Relaxed crystal structures

Nb3Mo13 (Pm-3m), relaxed in r2SCAN:
{"group": "Pm-3m", "cell": {"a": 6.349}, "sites": [["Nb", "3c", 0, 0.5, 0.5], ["Mo", "1a", 0, 0, 0], ["Mo", "1b", 0.5, 0.5, 0.5], ["Mo", "3d", 0.5, 0, 0], ["Mo", "8g", 0.2487, 0.2487, 0.2487]]}

Ta5Mo3 (Im-3m), relaxed in r2SCAN:
{"group": "Im-3m", "cell": {"a": 6.472}, "sites": [["Ta", "2a", 0, 0, 0], ["Ta", "8c", 0.25, 0.25, 0.25], ["Mo", "6b", 0, 0.5, 0.5]]}

V4Mo3Al (Im-3m), relaxed in r2SCAN:
{"group": "Im-3m", "cell": {"a": 6.11}, "sites": [["Al", "2a", 0, 0, 0], ["V", "8c", 0.25, 0.25, 0.25], ["Mo", "6b", 0, 0.5, 0.5]]}

V4Mo3Al (P4/mmm), relaxed in PBEsol:
{"group": "P4/mmm", "cell": {"a": 4.308, "c": 6.053}, "sites": [["V", "4i", 0, 0.5, 0.2408], ["Mo", "1a", 0, 0, 0], ["Mo", "1b", 0, 0, 0.5], ["Mo", "1c", 0.5, 0.5, 0], ["Al", "1d", 0.5, 0.5, 0.5]]}
